Relaxed structures: Cmc21 Si2N2O(110) on Pna21 MgSiN2(010)

1 cell of Si2N2O(110) on 1 of MgSiN2(010), with [001] along [001]; the film is strained by +2.6% and +0.8% in the plane and −1.0% along its normal. The learned potential PET-MAD placed the film on the substrate, for up to three pairs of terminations. DFT then relaxed up to 6 Å on each side of the interface, with the rest of the substrate held and the rest of the film rigid, and the same atoms of each slab alone.

The interface (12 Mg, 40 N, 8 O and 28 Si atoms), relaxed in r2SCAN+rVV10:
88
Lattice="4.9739 0 0 0 5.2609 0 0 0 50.4" pbc="T T F"
N 0.668 2.891 7.028
Mg 4.923 4.757 7.184
N 2.91 4.677 7.45
Si 2.206 3.144 7.508
N 2.884 2.048 8.632
Si 2.416 0.367 8.817
Mg 4.939 2.175 8.8
N 0.69 0.256 9.003
N 3.176 5.019 10.256
Si 4.907 4.893 10.436
Mg 2.484 3.079 10.455
N 0.373 3.203 10.629
N 0.381 0.576 11.849
Si 4.909 2.261 12.046
Mg 2.485 0.441 12.063
N 3.18 2.373 12.239
N 0.694 2.888 13.471
Mg 4.971 4.82 13.647
Si 2.422 3 13.663
N 2.87 4.688 13.856
N 2.87 2.057 15.076
Si 2.422 0.37 15.269
Mg 4.971 2.189 15.286
N 0.694 0.257 15.461
N 3.18 5.004 16.694
Mg 2.485 3.072 16.869
Si 4.909 4.891 16.886
N 0.383 3.204 17.079
N 0.383 0.573 18.299
Mg 2.485 0.441 18.508
Si 4.909 2.261 18.491
N 3.18 2.373 18.684
N 0.694 2.888 19.916
Si 2.422 3.005 20.105
Mg 4.967 4.818 20.087
N 2.871 4.69 20.303
N 2.869 2.064 21.52
Si 2.414 0.376 21.713
Mg 0.004 2.192 21.747
N 0.687 0.248 21.887
N 3.172 5.024 23.147
Mg 2.47 3.103 23.277
Si 4.908 4.925 23.345
N 0.399 3.242 23.566
N 0.392 0.62 24.686
Si 4.91 2.243 24.914
Mg 2.454 0.439 24.968
N 3.169 2.459 25.099
N 0.719 2.656 26.477
Si 2.422 2.949 26.535
O 2.663 4.606 26.878
N 3.188 1.924 27.738
Si 4.921 2.112 27.919
Si 2.424 0.433 28.163
N 0.723 0.638 28.456
O 0.22 3.251 29.046
Si 4.923 4.774 29.529
N 3.212 5.109 29.583
Si 2.43 -0.001 31.131
N 0.736 4.898 31.06
O 2.657 1.519 31.669
N 3.226 4.145 32.199
Si 4.921 4.387 32.511
Si 2.435 2.707 32.758
N 0.74 2.951 33.074
O 0.172 0.313 33.6
Si 4.922 1.833 34.143
N 3.23 2.224 34.22
N 0.74 1.964 35.674
Si 2.433 2.349 35.749
O 2.657 3.868 36.291
N 3.226 1.233 36.821
Si 4.921 1.475 37.133
Si 2.435 5.056 37.381
N 0.74 0.039 37.696
O 0.172 2.662 38.222
Si 4.92 4.181 38.761
N 3.233 4.567 38.837
N 0.744 4.304 40.292
Si 2.436 4.719 40.364
O 2.603 1.012 40.82
N 3.232 3.616 41.454
Si 4.933 3.807 41.748
Si 2.471 2.133 42.035
N 0.76 2.375 42.304
O 0.322 4.972 42.869
Si 4.736 1.204 42.977
N 3.235 1.566 43.402

The strained slab of Cmc21 Si2N2O(110) alone (16 N, 8 O and 16 Si atoms), relaxed in r2SCAN+rVV10:
40
Lattice="4.9739 0 0 0 5.2609 0 0 0 30.24" pbc="T T F"
N 0.746 2.626 6.663
Si 2.249 2.985 7.075
O 2.812 4.476 7.19
N 3.243 1.808 7.747
Si 4.957 2.053 8.024
Si 2.443 0.377 8.313
N 0.743 0.563 8.602
O 0.105 3.165 9.246
Si 4.921 4.721 9.697
N 3.227 5.144 9.769
N 0.743 4.875 11.225
Si 2.432 0.004 11.305
O 2.658 1.521 11.843
N 3.226 4.147 12.373
Si 4.922 4.39 12.685
Si 2.436 2.71 12.933
N 0.741 2.954 13.248
O 0.172 0.316 13.774
Si 4.922 1.836 14.317
N 3.231 2.227 14.394
N 0.741 1.967 15.848
Si 2.433 2.352 15.923
O 2.658 3.87 16.465
N 3.226 1.236 16.995
Si 4.922 1.478 17.308
Si 2.436 5.059 17.555
N 0.741 0.042 17.87
O 0.172 2.665 18.396
Si 4.921 4.184 18.935
N 3.233 4.57 19.012
N 0.745 4.307 20.466
Si 2.437 4.722 20.538
O 2.604 1.015 20.995
N 3.233 3.619 21.628
Si 4.933 3.81 21.922
Si 2.472 2.136 22.209
N 0.761 2.377 22.478
O 0.323 4.975 23.043
Si 4.737 1.207 23.151
N 3.236 1.569 23.577

The interface (12 Mg, 40 N, 8 O and 28 Si atoms), relaxed in r2SCAN+rVV10:
88
Lattice="4.9739 0 0 0 5.2609 0 0 0 50.4" pbc="T T F"
N 2.893 2.103 7.076
Mg 4.916 2.171 7.233
N 0.722 0.272 7.472
Si 2.347 0.647 7.569
N 3.202 4.99 8.7
Mg 2.475 3.116 8.81
Si 4.932 4.886 8.872
N 0.377 3.203 9.053
N 0.383 0.575 10.292
Mg 2.491 0.452 10.535
Si 4.906 2.266 10.47
N 3.179 2.385 10.664
N 0.697 2.888 11.897
Si 2.422 3 12.092
Mg 4.971 4.82 12.075
N 2.87 4.688 12.285
N 2.87 2.057 13.505
Si 2.422 0.37 13.697
Mg 4.971 2.189 13.714
N 0.694 0.257 13.89
N 3.18 5.004 15.122
Mg 2.485 3.072 15.298
Si 4.909 4.891 15.315
N 0.383 3.204 15.507
N 0.383 0.573 16.727
Mg 2.485 0.441 16.937
Si 4.909 2.261 16.92
N 3.18 2.373 17.113
N 0.694 2.888 18.345
Si 2.422 3 18.537
Mg 4.971 4.82 18.521
N 2.87 4.688 18.73
N 2.87 2.057 19.95
Si 2.426 0.367 20.141
Mg 0.003 2.19 20.172
N 0.697 0.249 20.338
N 3.186 4.994 21.549
Mg 2.486 3.076 21.751
Si 4.903 4.895 21.764
N 0.396 3.214 22.006
N 0.386 0.584 23.154
Mg 2.46 0.432 23.374
Si 4.873 2.228 23.354
N 3.163 2.322 23.538
N 0.679 2.775 24.895
Si 2.495 3.114 24.923
N 2.857 4.713 25.019
Mg 4.928 4.942 24.981
N 3.219 2.277 26.36
Si 4.88 2.645 26.455
O 0.177 4.204 26.99
N 0.709 1.513 27.482
Si 2.419 1.764 27.778
Si 4.886 0.114 28.124
N 3.2 0.345 28.419
O 2.574 2.946 28.907
Si 2.402 4.463 29.462
N 0.712 4.869 29.558
N 3.196 4.56 30.998
Si 4.882 4.962 31.087
O 0.132 1.219 31.623
N 0.701 3.845 32.152
Si 2.396 4.087 32.465
Si 4.885 2.407 32.712
N 3.189 2.651 33.027
O 2.621 0.013 33.553
Si 2.397 1.533 34.097
N 0.706 1.925 34.174
N 3.189 1.664 35.628
Si 4.882 2.05 35.703
O 0.132 3.568 36.245
N 0.701 0.933 36.775
Si 2.396 1.176 37.087
Si 4.885 4.756 37.335
N 3.189 5 37.65
O 2.621 2.362 38.176
Si 2.396 3.881 38.714
N 0.708 4.267 38.791
N 3.193 4.005 40.245
Si 4.885 4.42 40.318
O 0.079 0.712 40.774
N 0.707 3.316 41.407
Si 2.408 3.507 41.701
Si 4.92 1.833 41.989
N 3.21 2.075 42.258
O 2.772 4.672 42.822
Si 2.212 0.904 42.93
N 0.71 1.266 43.356
